Relaxed structures from a DFT study of a Si dangling bond (backed by three N) near the interface of SiO2 on Si3N4

They can include metastable forms and reference structures, such as a clean host or a free molecule. Learned potentials proposed many of the starting structures, and made any amorphous part.

A periodic cell (H10N81O75Si97, charge -1), relaxed in HSE06:
263
Lattice="11.3 0 0 0 11.3 0 0.0291 0.0511 25.4063" pbc="T T T"
Si 1.045 7.941 -0.001
O 6.302 10.145 0.147
Si 6.865 8.626 0.25
Si 3.218 9.727 0.325
O 10.495 10.585 0.333
O 9.015 5.899 0.36
N 1.792 6.472 0.362
N 10.716 7.866 0.44
Si 9.629 2.249 0.709
O 5.004 5.912 0.786
N 4.195 8.362 0.816
O 11.082 2.944 0.945
N 1.679 9.266 0.892
Si 1.153 2.022 1.071
Si 6.134 4.789 1.09
N 3.781 11.141 1.101
N 8.301 3.097 1.308
Si 3.482 3.83 1.339
Si 5.51 10.907 1.3
Si 10.01 6.613 1.422
N 6.271 1.034 1.633
O 2.559 2.539 1.678
N 5.093 3.508 1.729
N 9.262 0.869 1.831
N 6.629 7.958 1.826
Si 10.623 11.129 1.897
N 11.203 5.506 2.012
Si 1.523 6.132 1.986
Si 7.775 1.598 2.095
N 0.682 0.878 2.218
N 2.712 4.958 2.345
N 7.116 5.281 2.43
Si 5.035 8.409 2.383
Si 1.312 9.198 2.597
Si 5.516 2.15 2.741
Si 8.035 3.893 2.822
N 5.208 10.046 2.805
N 9.149 7.109 2.898
N 10.984 9.769 2.856
Si 3.761 11.018 2.909
Si 7.394 6.921 2.961
H 10.274 9.054 2.96
N 1.474 7.542 3.087
N 7.074 2.547 3.423
Si 10.978 4.615 3.471
H 3.617 6.873 3.453
N 2.388 10.185 3.527
N 4.31 1.261 3.643
N 0.871 3.415 3.738
N 4.406 7.459 3.673
Si 0.72 1.68 3.845
N 9.488 3.848 3.754
Si 2.376 4.223 3.859
H 9.751 1.911 4.125
N 10.466 1.273 4.439
Si 9.652 6.722 4.541
N 11.157 5.996 4.643
N 6.813 7.377 4.573
N 2.411 5.654 4.735
Si 1.345 6.91 4.737
N 1.971 1.136 4.91
N 3.42 3.505 4.997
N 8.43 5.565 5.107
Si 1.918 10.713 5.142
Si 3.544 1.839 5.152
H 7.41 2.47 5.234
Si 5.229 7.177 5.155
Si 9.023 4.036 5.476
N 0.325 10.416 5.671
Si 10.275 0.304 5.777
N 9.258 7.786 5.841
Si 7.775 6.86 5.922
N 8.062 2.729 5.98
Si 3.309 4.967 5.963
N 4.873 5.631 6.003
N 1.844 7.69 6.215
N 3.097 10.142 6.254
N 8.906 10.682 6.257
H 10.837 5.034 6.379
N 5.034 8.229 6.539
N 4.229 1.511 6.685
N 10.167 4.333 6.668
Si 3.339 8.54 6.798
Si 9.282 9.094 6.895
Si 4.591 11.005 6.87
N 10.716 0.857 7.311
N 2.28 5.165 7.369
Si 5.788 5.269 7.432
N 6.986 6.564 7.388
Si 0.348 10.643 7.377
Si 7.468 2.514 7.579
N 6.066 3.556 7.674
Si 1.832 6.788 7.739
N 7.689 9.154 7.726
Si 7.919 10.899 7.708
Si 6.3 8.159 7.821
N 6.804 0.919 7.949
N 10.75 9.285 7.943
N 1.612 0.212 8.139
Si 4.679 2.516 8.066
N 0.585 3.16 8.273
Si 10.26 3.807 8.254
N 3.154 7.694 8.327
Si 0.524 1.494 8.403
N 8.941 2.735 8.513
Si 1.964 4.058 8.627
N 4.194 10.831 8.729
N 4.889 5.549 8.841
N 3.271 3.084 8.873
N 0.581 6.95 8.935
N 8.859 11.154 9.148
Si 5.621 0.354 9.224
Si 0.236 8.608 9.287
Si 4.294 7.022 9.428
N 5.612 8.147 9.448
Si 2.605 10.973 9.402
Si 9.403 1.443 9.547
N 10.218 4.879 9.594
H 5.244 4.971 9.592
N 5.09 1.855 9.717
N 1.675 9.555 9.853
N 11.074 1.262 9.959
N 1.713 4.836 10.159
H 9.416 4.754 10.193
Si 0.252 5.748 10.196
N 6.464 10.648 10.287
Si 3.559 2.291 10.401
Si 8.046 11.175 10.64
N 2.382 1.012 10.667
Si 5.86 9.145 10.817
N 10.898 8.675 10.882
N 8.439 1.567 10.952
N 3.864 6.498 11.028
H 8.794 7.028 11.048
Si 0.658 0.866 11.346
Si 2.93 5.026 11.34
Si 1.166 9.217 11.445
N 3.667 3.481 11.704
N 11.173 6.252 11.84
Si 9.974 7.533 11.759
O 7.034 8.74 11.911
N 4.472 9.172 11.906
N 8.702 10.752 12.206
Si 3.761 7.643 12.303
N 0.937 10.677 12.264
N 2.037 8.026 12.397
Si 9.081 1.163 12.457
N 10.781 1.593 12.58
O 2.241 5.427 12.774
O 5.606 4.742 12.935
Si 1.158 6.624 12.924
Si 7.434 9.941 12.971
N 6.086 11.065 13.023
Si 4.523 3.537 13.236
N 9.617 8.165 13.314
Si 4.612 10.242 13.295
H 10.167 8.998 13.491
O 3.264 11.117 13.512
O 8.043 1.638 13.644
O 5.41 2.25 13.59
N 4.657 7.059 13.749
Si 1.699 10.749 13.775
Si 6.513 1.15 13.932
Si 6.008 5.97 13.906
O 7.457 6.757 13.895
Si 0.109 1.881 14.114
O 1.163 3.095 14.2
O 0.846 6.889 14.509
Si 8.414 7.953 14.505
O 0.938 0.58 14.608
O 3.591 3.733 14.603
N 7.574 9.452 14.628
O 1.506 9.441 14.678
N 4.855 9.555 14.887
O 10.247 2.142 15.189
Si 4.523 7.929 15.232
O 6.197 5.172 15.319
Si 2.237 3.297 15.405
Si 1.536 8.033 15.444
O 6.405 0.542 15.452
Si 6.294 10.204 15.604
O 3.055 7.648 15.824
O 9.108 7.774 15.955
O 2.42 1.888 16.245
O 5.63 7.408 16.33
O 1.532 4.375 16.451
Si 6.333 5.981 16.704
Si 10.245 1.988 16.784
O 10.504 5.807 16.83
O 0.833 8.245 16.879
O 8.761 1.547 17.169
Si 9.299 6.803 17.226
O 6.171 9.981 17.223
O 0.093 0.973 17.274
O 7.824 6.111 17.33
Si 1.698 0.904 17.366
Si 0.211 4.672 17.385
O 10.576 3.374 17.504
O 1.971 10.582 17.488
O 5.485 5.131 17.744
Si 1.226 9.255 18.094
O 4.7 2.799 18.388
Si 7.986 1.79 18.552
O 7.291 3.253 18.599
Si 5.85 10.774 18.602
O 6.848 0.705 18.713
O 2.279 1.573 18.726
Si 5.817 3.918 18.737
O 9.661 7.518 18.651
O 11.102 9.697 18.736
O 4.396 0.168 18.754
O 0.588 5.081 18.888
Si 3.84 1.644 19.131
O 2.102 8.407 19.195
Si 9.984 8.845 19.544
O 9.059 1.495 19.715
O 8.569 9.578 19.777
O 6.046 9.838 19.917
O 5.752 4.635 20.175
O 3.837 6.569 20.215
Si 0.738 4.964 20.488
Si 2.503 7.473 20.478
O 3.923 2.104 20.676
O 1.846 3.81 20.717
O 1.311 6.436 20.906
Si 7.373 9.839 20.853
Si 4.842 5.616 21.081
O 10.606 8.742 21.052
Si 8.974 0.983 21.246
O 10.657 4.538 21.278
Si 3.133 3.24 21.509
O 7.668 11.321 21.493
O 10.239 0.052 21.613
O 2.866 8.448 21.73
O 8.97 2.4 22.034
O 3.999 4.537 21.953
O 5.791 6.536 21.98
O 7.263 8.706 22.004
Si 10.838 9.948 22.145
O 1.115 10.252 22.373
Si 10.046 3.55 22.457
O 2.658 2.465 22.816
Si 6.807 7.403 22.882
O 11.291 2.69 22.995
Si 2.182 9.199 22.981
O 8.084 6.483 23.28
O 10.13 9.456 23.504
Si 1.408 2.945 23.691
O 9.325 4.334 23.676
O 1.454 4.622 23.755
O 1.27 8.144 23.81
O 3.671 6.542 24.019
O 3.213 9.824 24.073
Si 8.332 5.362 24.44
N 6.107 7.788 24.393
Si 2.536 5.505 24.602
H 9.531 1.832 24.737
O 1.499 1.89 24.913
O 6.927 4.757 25.021
Si 4.705 7.162 25.143
Si 9.957 9.265 25.099
O 3.347 4.234 25.196
O 8.436 8.882 25.343

A periodic cell (H21N162O150Si194, charge +1), relaxed in HSE06:
527
Lattice="11.3 11.3 0 -11.3 11.3 0 0.0291 0.0511 25.4063" pbc="T T T"
O 6.316 10.143 0.129
O -4.988 10.15 0.143
Si -4.427 8.629 0.242
Si 6.879 8.621 0.236
N 1.801 6.471 0.344
Si -8.077 9.736 0.309
Si 3.228 9.728 0.296
O -0.797 10.59 0.334
O 10.51 10.586 0.326
O -2.281 5.899 0.36
N -0.571 7.873 0.437
O -2.282 17.2 0.365
N 1.804 17.776 0.355
N -0.57 19.17 0.442
Si -1.65 2.256 0.689
Si -1.656 13.559 0.706
O 5.007 5.924 0.796
N -7.098 8.375 0.813
N 4.203 8.37 0.807
O 5.001 17.226 0.793
N 1.686 9.267 0.861
N 1.688 20.569 0.886
O -0.204 2.955 0.951
O -0.207 14.254 0.966
Si 1.165 2.03 1.062
N 3.791 11.144 1.083
N -7.513 11.15 1.093
Si 1.164 13.334 1.069
Si -5.161 16.101 1.085
Si 6.136 16.106 1.078
N -2.987 3.098 1.283
Si 3.492 3.836 1.33
Si -5.782 10.915 1.287
Si 5.526 10.911 1.27
N -2.99 14.399 1.302
Si 3.49 15.14 1.328
Si -1.282 6.618 1.406
Si -1.28 17.917 1.411
N -5.02 12.339 1.631
N 6.279 12.34 1.612
O -8.734 13.85 1.684
O 2.568 13.85 1.691
N -6.199 14.818 1.731
N 5.099 14.819 1.723
N -4.668 7.968 1.829
N 6.638 7.963 1.824
N -2.02 12.18 1.848
N 9.278 12.176 1.825
Si -0.669 11.133 1.886
Si 10.635 11.131 1.881
N -0.086 5.515 2.007
Si 1.535 6.133 1.964
N -0.084 16.812 2.013
Si 1.535 17.439 1.974
Si -3.514 12.901 2.086
Si 7.789 12.899 2.065
N 0.69 0.888 2.216
N 0.69 12.189 2.227
N 2.728 4.97 2.341
N 2.728 16.27 2.344
N -4.178 5.286 2.425
Si -6.261 8.423 2.373
Si 5.045 8.419 2.364
N -4.179 16.586 2.435
Si 1.313 9.183 2.547
Si 1.315 20.497 2.579
Si -5.771 13.461 2.729
Si 5.534 13.462 2.711
Si -3.252 3.897 2.788
N -6.088 10.061 2.804
N 5.226 10.058 2.791
Si -3.256 15.198 2.809
Si -3.898 6.927 2.947
N -2.143 7.114 2.895
H -1.01 9.059 2.939
N -0.298 9.778 2.859
Si -7.535 11.026 2.886
Si 3.782 11.015 2.871
Si -3.895 18.226 2.95
N -2.14 18.405 2.902
H -1.017 20.36 2.942
N -0.306 21.077 2.857
N 1.485 7.545 3.069
N 1.486 18.846 3.088
N 7.089 13.849 3.4
N -4.214 13.851 3.422
Si -0.309 4.624 3.457
H 3.645 6.884 3.466
N -8.906 10.188 3.516
N 2.404 10.167 3.486
Si -0.309 15.921 3.462
H 3.623 18.199 3.465
N -6.985 12.573 3.637
N 4.326 12.563 3.632
N 0.885 3.43 3.746
N -1.802 3.856 3.732
N -6.893 7.49 3.686
N 4.409 7.504 3.686
N -1.799 15.148 3.746
Si 0.718 1.697 3.826
Si 0.715 13.002 3.827
N 0.889 14.725 3.751
Si 2.396 15.535 3.846
Si 2.39 4.243 3.85
H -1.566 1.865 4.084
H -1.563 13.172 4.11
N -0.826 1.285 4.444
Si -1.639 6.722 4.527
N -0.819 12.595 4.471
Si -1.639 18.013 4.535
N -0.131 6.009 4.647
N -4.474 7.379 4.575
N 6.835 7.38 4.577
N 2.419 5.673 4.73
Si 1.355 6.927 4.716
N 2.417 16.953 4.741
N -0.132 17.293 4.651
Si 1.352 18.213 4.727
N -9.333 12.445 4.904
N 1.967 12.421 4.905
N 3.438 3.533 5.005
Si 1.883 10.689 5.034
N 3.449 14.81 4.992
N -2.853 5.561 5.111
Si -9.4 10.719 5.098
Si 3.539 13.146 5.087
Si -7.77 13.167 5.107
N -2.858 16.851 5.123
Si -6.056 7.207 5.152
Si 5.252 7.231 5.153
H -3.87 13.758 5.201
H 7.422 13.761 5.158
Si -2.271 4.02 5.442
Si -2.263 15.318 5.459
N 0.334 10.398 5.668
N 0.333 21.709 5.67
N -2.037 7.79 5.838
Si -1.005 11.609 5.785
Si 10.289 11.603 5.768
N -2.028 19.072 5.847
Si -3.514 6.849 5.913
N 8.049 14.014 5.933
Si -3.511 18.15 5.921
Si 3.31 5.002 5.962
N 4.86 5.7 6.031
N -3.226 14.003 5.964
Si 3.318 16.278 5.962
N 4.872 16.962 6.017
N 1.885 7.718 6.201
N -8.227 10.138 6.244
N 3.048 10.179 6.238
N 1.868 18.986 6.216
N -2.363 10.699 6.296
N 8.925 10.674 6.254
H -0.447 4.983 6.355
H -5.745 10.664 6.437
H -0.448 16.302 6.366
N 5.086 8.341 6.529
N -1.127 4.289 6.639
N -6.233 8.269 6.552
N -7.115 12.832 6.684
N -1.111 15.592 6.654
Si -7.941 8.519 6.799
Si 3.388 8.552 6.799
N 4.067 12.84 6.753
Si -2.021 9.085 6.887
Si -1.998 20.382 6.885
Si -7.021 11.13 6.974
N -0.573 0.846 7.309
Si 3.372 11.412 7.337
N -0.488 12.12 7.326
N 2.281 5.187 7.375
N -4.292 6.553 7.392
Si 0.365 10.595 7.367
N 2.302 16.456 7.384
Si -5.508 16.581 7.432
Si 5.797 16.575 7.424
N -4.304 17.864 7.393
Si 0.355 21.938 7.374
Si -3.829 13.788 7.549
Si 7.452 13.763 7.51
N -5.231 14.849 7.649
N 6.05 14.832 7.629
Si 1.838 6.812 7.734
N -3.609 9.164 7.729
N 7.699 9.158 7.722
Si 7.968 10.887 7.712
Si 1.843 18.086 7.744
Si -4.976 8.132 7.846
Si 6.331 8.147 7.84
Si -3.328 10.896 7.758
N 6.739 12.126 7.826
N -4.501 12.173 7.924
N -0.542 20.584 7.946
N -0.536 9.273 7.957
N -9.671 11.51 8.135
N 1.745 11.511 8.147
Si -6.624 13.851 8.082
Si 4.676 13.881 8.124
Si -1.06 3.783 8.229
Si -1.044 15.098 8.247
N 0.58 3.156 8.264
N 3.169 7.724 8.324
N 0.598 14.458 8.288
N 3.178 18.982 8.328
Si 0.525 1.492 8.404
Si 0.549 12.811 8.432
N -2.397 2.703 8.479
N -2.347 13.991 8.495
Si 1.95 4.067 8.621
N -7.089 10.845 8.702
Si 1.966 15.377 8.654
N 4.901 5.55 8.847
N 4.093 10.863 8.79
N 0.591 6.949 8.946
N -8.036 14.395 8.869
N 3.249 14.369 8.924
N 4.919 16.832 8.853
N 0.59 18.246 8.935
N -2.414 11.15 9.188
N 8.837 11.176 9.161
Si -5.644 11.675 9.238
Si 5.63 11.652 9.165
Si 0.199 8.576 9.322
Si 0.243 19.903 9.291
Si 4.296 7.023 9.435
N 5.606 8.16 9.446
Si -8.714 10.973 9.428
Si 4.309 18.311 9.442
N -5.672 8.143 9.461
N -1.092 4.853 9.572
Si -1.881 12.742 9.581
Si 9.393 12.756 9.564
N -1.072 16.154 9.593
H -6.041 16.286 9.608
H 5.326 16.305 9.617
Si 2.557 10.938 9.654
N 5.095 13.141 9.7
N -6.213 13.164 9.703
N 1.615 9.554 9.914
N 1.692 20.846 9.854
N -0.229 1.259 9.957
N -0.183 12.506 9.965
H -1.943 4.836 10.112
H -1.92 16.132 10.139
N 1.698 4.823 10.159
Si 0.236 5.723 10.201
N 1.711 16.14 10.176
Si 0.248 17.05 10.207
N -4.829 10.651 10.289
N 6.429 10.65 10.252
Si -7.747 13.601 10.405
Si 3.578 13.598 10.454
Si -3.246 11.176 10.679
Si 8.011 11.193 10.651
N -8.905 12.3 10.655
Si -5.426 9.14 10.841
Si 5.845 9.147 10.829
N 2.388 12.303 10.759
N -0.457 8.649 10.901
N -0.393 19.98 10.88
N 3.842 6.502 11.02
N -2.842 12.876 10.972
N 8.423 12.883 10.959
N 3.875 17.79 11.034
H -2.501 18.344 11.028
H -2.545 6.976 11.081
Si 2.919 5.021 11.34
Si 0.636 0.857 11.361
Si 0.617 12.157 11.425
Si 2.934 16.329 11.36
Si 1.093 9.184 11.511
Si 1.175 20.511 11.454
N -7.64 14.778 11.699
N 3.675 14.781 11.726
N -0.147 6.227 11.841
Si -1.367 7.49 11.791
N -0.133 17.558 11.839
Si -1.33 18.844 11.761
O -4.239 8.752 11.914
O 7.019 8.75 11.905
N -6.82 9.17 11.907
N 4.437 9.183 11.89
N -2.595 10.766 12.238
N 8.675 10.759 12.198
Si -7.531 7.639 12.316
Si 3.741 7.641 12.307
N -10.353 10.676 12.26
N 0.901 10.661 12.301
N 2.004 8.002 12.399
N 2.042 19.316 12.387
Si -2.231 12.478 12.498
Si 9.066 12.468 12.468
N -0.529 1.585 12.58
N -0.525 12.91 12.605
O 2.229 5.413 12.771
O 2.234 16.724 12.782
Si 1.136 6.593 12.939
O -5.716 16.045 12.924
O 5.6 16.042 12.947
Si 1.153 17.924 12.932
Si -3.862 9.941 13.004
Si 7.42 9.939 12.984
N -5.21 11.065 13.024
N 6.068 11.064 13.011
Si -6.788 14.837 13.248
N -1.701 8.147 13.332
Si -6.685 10.242 13.309
Si 4.597 10.242 13.307
Si 4.526 14.842 13.278
N -1.703 19.475 13.305
H -1.127 8.961 13.52
O -8.034 11.119 13.499
O 3.239 11.11 13.51
H -1.13 20.285 13.514
O 8.026 12.935 13.649
O -5.903 13.544 13.579
O 5.396 13.539 13.595
N 4.643 7.063 13.734
O -3.275 12.956 13.662
N -6.646 7.058 13.752
Si -9.596 10.748 13.782
Si 1.685 10.737 13.815
Si -5.296 5.968 13.925
O -3.853 6.758 13.9
Si 6.499 12.441 13.943
Si -5.303 17.269 13.899
O -3.858 18.06 13.87
Si -4.804 12.451 13.95
Si 0.1 1.879 14.123
O 1.157 3.089 14.194
Si 0.109 13.192 14.152
O 1.18 14.386 14.206
O 0.826 6.868 14.516
Si -2.899 7.944 14.537
O 0.834 18.196 14.507
Si -2.9 19.244 14.506
O 3.577 3.731 14.6
N 7.556 9.444 14.631
O -10.371 11.873 14.6
O 0.915 11.871 14.626
O 3.59 15.039 14.627
N -3.733 9.449 14.65
O 1.492 9.413 14.681
O 1.517 20.731 14.664
N 4.839 9.548 14.885
N -6.449 9.551 14.891
O -1.067 2.133 15.185
Si -6.784 7.925 15.244
Si 4.509 7.92 15.231
O -1.06 13.461 15.205
O -5.109 5.166 15.329
O -5.112 16.47 15.306
Si 2.224 3.292 15.413
Si 2.237 14.594 15.435
Si 1.52 8.008 15.462
O -4.913 11.837 15.46
O 6.387 11.826 15.452
Si 1.53 19.332 15.454
Si -5.018 10.2 15.631
Si 6.277 10.19 15.622
O 3.043 7.624 15.816
O 3.047 18.936 15.824
O -2.196 19.06 15.943
O -2.199 7.769 15.976
O -8.893 13.18 16.24
O -5.67 7.403 16.327
O 5.627 7.402 16.311
O 2.414 13.177 16.253
O 1.519 4.373 16.446
O 1.52 15.669 16.463
Si -4.976 5.973 16.72
Si -4.975 17.273 16.699
Si -1.068 1.98 16.787
O -0.806 5.802 16.837
Si -1.066 13.29 16.808
O -0.802 17.102 16.831
O 0.821 8.233 16.888
O 0.822 19.551 16.878
Si -2.009 6.793 17.248
O -5.146 9.973 17.239
O 6.146 9.966 17.231
O -2.551 12.84 17.172
O 8.746 12.84 17.165
Si -2.008 18.098 17.227
O 0.083 0.965 17.265
O -3.485 6.104 17.341
O 0.085 12.272 17.276
O -3.484 17.407 17.319
Si 0.201 4.665 17.392
Si -9.612 12.2 17.372
Si 1.689 12.198 17.384
Si 0.2 15.972 17.404
O -0.733 3.367 17.5
O -9.334 10.58 17.485
O 1.96 10.575 17.483
O -0.732 14.673 17.529
O -5.831 16.426 17.731
O 5.465 16.428 17.75
Si 1.217 9.251 18.102
Si 1.22 20.557 18.101
O -6.614 14.094 18.374
O 4.684 14.093 18.386
Si 7.972 13.085 18.55
Si -5.465 10.772 18.62
Si 5.835 10.767 18.615
Si -3.329 13.089 18.555
O 7.275 14.547 18.589
O -4.023 14.552 18.583
O -1.65 18.822 18.644
O -1.646 7.511 18.667
O -0.207 9.692 18.737
O -4.464 12.002 18.715
O 6.837 11.995 18.704
O -9.033 12.876 18.727
O 2.268 12.868 18.74
Si -5.497 15.212 18.728
Si 5.803 15.21 18.74
O -0.205 20.998 18.736
O -6.919 11.463 18.758
O 4.382 11.461 18.761
O 0.585 5.072 18.891
O 0.583 16.391 18.9
Si -7.469 12.944 19.129
Si 3.832 12.94 19.14
O 2.101 8.402 19.188
O 2.098 19.702 19.191
Si -1.325 20.147 19.541
Si -1.324 8.845 19.551
O -2.254 12.804 19.717
O 9.046 12.796 19.712
O -2.739 9.58 19.779
O 8.561 9.58 19.773
O -5.264 9.838 19.933
O 6.037 9.832 19.927
O 3.841 6.566 20.21
O -5.556 15.929 20.166
O 5.745 15.926 20.179
O 3.842 17.87 20.214
Si 0.74 4.963 20.491
Si 2.507 7.468 20.47
Si 0.741 16.27 20.5
Si 2.508 18.773 20.476
O 1.846 3.809 20.724
O -7.373 13.407 20.671
O 3.924 13.405 20.682
O 1.844 15.11 20.725
O 1.314 6.436 20.904
Si -3.93 9.844 20.859
Si 7.369 9.84 20.854
O 1.318 17.739 20.918
O -0.701 20.042 21.048
Si 4.844 5.612 21.077
O -0.698 8.747 21.057
Si 4.842 16.915 21.082
Si -2.332 12.289 21.248
Si 8.966 12.284 21.243
O -0.641 4.539 21.284
O -0.64 15.843 21.292
Si 3.139 3.24 21.507
O -3.634 11.324 21.499
O 7.662 11.321 21.495
Si 3.136 14.543 21.512
O -1.063 11.361 21.612
O 10.233 11.354 21.611
O 2.874 8.453 21.714
O 2.874 19.756 21.722
O -2.332 2.4 22.035
O 4 4.539 21.956
O -5.503 6.531 21.984
O 5.799 6.527 21.977
O -4.032 8.71 22.011
O 7.27 8.706 22.006
O -2.332 13.704 22.041
O 3.996 15.843 21.961
Si -0.462 9.959 22.138
Si -0.465 21.25 22.134
O 1.116 10.261 22.368
O 1.111 21.557 22.367
Si -1.254 3.547 22.453
Si -1.254 14.849 22.46
O -8.634 13.759 22.814
O 2.663 13.766 22.821
Si -4.487 7.402 22.875
Si 6.817 7.397 22.87
O -0.012 2.685 22.999
Si -9.115 9.208 22.965
Si 2.187 9.204 22.956
O -0.012 13.985 23.005
O -3.206 6.489 23.28
O -3.205 17.782 23.28
O -1.165 9.466 23.505
O -1.166 20.753 23.5
Si 1.411 2.938 23.677
O -1.97 4.327 23.683
Si 1.409 14.246 23.684
O -1.967 15.626 23.694
O 1.461 4.616 23.75
O 1.278 8.141 23.785
O 1.453 15.923 23.757
O 1.28 19.448 23.802
O 3.684 6.542 24.011
O 3.678 17.848 24.015
O -8.085 9.832 24.065
O 3.222 9.824 24.054
Si -2.961 5.363 24.431
N -5.183 7.788 24.395
N 6.12 7.781 24.391
Si -2.961 16.662 24.437
Si 2.549 5.5 24.581
Si 2.542 16.808 24.586
H -1.736 1.822 24.724
H -1.741 13.123 24.742
O 1.508 1.89 24.91
O 1.505 13.196 24.918
O -4.371 4.769 25.02
O -4.368 16.065 25.027
Si -6.59 7.17 25.136
Si 4.715 7.162 25.133
Si -1.336 9.271 25.091
Si -1.332 20.566 25.089
O 3.363 4.238 25.19
O 3.354 15.54 25.19
Si 1.08 7.986 25.373
O -2.852 8.886 25.367
O 8.453 8.881 25.362
Si 1.084 19.294 25.391
